Relaxed structures: P63/mmc Lu(0001) on Fd-3m C(100)

3 cells of Lu(0001) on 5 of C(100), with [11-20] along [001]; the film is strained by +1.7% and −2.1% in the plane and +0.1% along its normal. The learned potential PET-MAD placed the film on the substrate, for up to three pairs of terminations. DFT then relaxed up to 6 Å on each side of the interface, with the rest of the substrate held and the rest of the film rigid, and the same atoms of each slab alone.

The interface (C80H10Lu15), relaxed in r2SCAN+rVV10:
105
Lattice="2.5165 2.5165 0 -7.5494 5.0329 0 0 0 40.32" pbc="T T F"
H -0.246 1.26 6.756
H -5.279 3.776 6.756
H -2.762 3.776 6.756
H -0.246 3.776 6.756
H -5.279 6.292 6.756
H -1.362 1.256 7.522
H 1.154 1.255 7.522
H -3.878 3.772 7.522
H -1.362 3.772 7.522
H -3.878 6.288 7.522
C 0.149 1.259 7.774
C -4.884 3.775 7.774
C -2.368 3.776 7.774
C 0.149 3.776 7.774
C -4.884 6.292 7.774
C -2.522 2.517 8.608
C -0.005 2.517 8.608
C 2.511 2.517 8.608
C -5.038 5.034 8.608
C -2.522 5.034 8.608
C -1.26 2.517 9.508
C 1.256 2.517 9.508
C -6.293 5.033 9.508
C -3.776 5.033 9.508
C -1.26 5.033 9.508
C -1.258 1.258 10.391
C 1.259 1.258 10.391
C -3.774 3.775 10.391
C -1.258 3.775 10.391
C -3.774 6.291 10.391
C 0 1.258 11.279
C -5.033 3.774 11.279
C -2.516 3.774 11.279
C 0 3.774 11.279
C -5.033 6.291 11.279
C 0 0 12.165
C -2.517 2.517 12.165
C 0 2.517 12.165
C -5.033 5.033 12.165
C -2.516 5.033 12.165
C -3.775 2.516 13.054
C -1.258 2.517 13.054
C 1.258 2.516 13.054
C -6.291 5.033 13.054
C -3.775 5.033 13.054
C -1.258 1.258 13.944
C 1.258 1.258 13.944
C -3.775 3.775 13.944
C -1.258 3.775 13.944
C -3.775 6.291 13.944
C 0 1.258 14.834
C -5.033 3.775 14.834
C -2.516 3.775 14.834
C 0 3.775 14.834
C -5.033 6.291 14.834
C 0 0 15.723
C -2.517 2.517 15.723
C 0 2.517 15.723
C -5.033 5.033 15.723
C -2.516 5.033 15.723
C -3.775 2.516 16.613
C -1.258 2.517 16.613
C 1.258 2.516 16.613
C -6.291 5.033 16.613
C -3.775 5.033 16.613
C -1.259 1.248 17.506
C -3.778 3.779 17.495
C -1.256 3.779 17.496
C -6.288 6.287 17.503
C -3.77 6.295 17.51
C 0.003 1.238 18.394
C -5.027 3.78 18.408
C -2.52 3.786 18.366
C -0.001 3.766 18.393
C -5.032 6.299 18.404
C -2.512 2.567 19.241
C -0.019 2.457 19.278
C 2.507 2.516 19.316
C -2.509 5.008 19.283
C -5.022 5.058 19.279
C -3.744 2.526 20.162
C -1.278 2.519 20.16
C 1.209 2.489 20.224
C -6.261 5.042 20.228
C -3.771 5.038 20.21
C -1.691 1.273 20.985
C -3.905 3.749 21.014
C -0.892 3.785 21.003
C -6.275 6.261 21.138
C -3.599 6.302 21.072
Lu 2.101 2.758 22.548
Lu -2.403 2.737 22.573
Lu -4.729 4.906 22.658
Lu -0.495 2.404 25.632
Lu -3.983 3.157 25.725
Lu -4.728 6.596 25.781
Lu 0.878 0.922 28.443
Lu -2.477 1.761 28.443
Lu -3.316 5.116 28.443
Lu -0.564 2.365 31.161
Lu -3.919 3.204 31.161
Lu -4.758 6.559 31.161
Lu 0.872 0.915 33.798
Lu -2.484 1.754 33.798
Lu -3.323 5.109 33.798

The strained slab of P63/mmc Lu(0001) alone (Lu15), relaxed in r2SCAN+rVV10:
15
Lattice="2.5165 2.5165 0 -7.5494 5.0329 0 0 0 24" pbc="T T F"
Lu 0.684 0.837 6.574
Lu -0.155 4.192 6.574
Lu -3.51 5.031 6.574
Lu -0.776 2.287 9.263
Lu -4.131 3.125 9.263
Lu -4.97 6.481 9.263
Lu 0.673 0.845 12
Lu -0.165 4.201 12
Lu -3.521 5.039 12
Lu -0.769 2.288 14.718
Lu -4.124 3.127 14.718
Lu -4.963 6.482 14.718
Lu 0.666 0.838 17.355
Lu -0.172 4.193 17.355
Lu -3.528 5.032 17.355
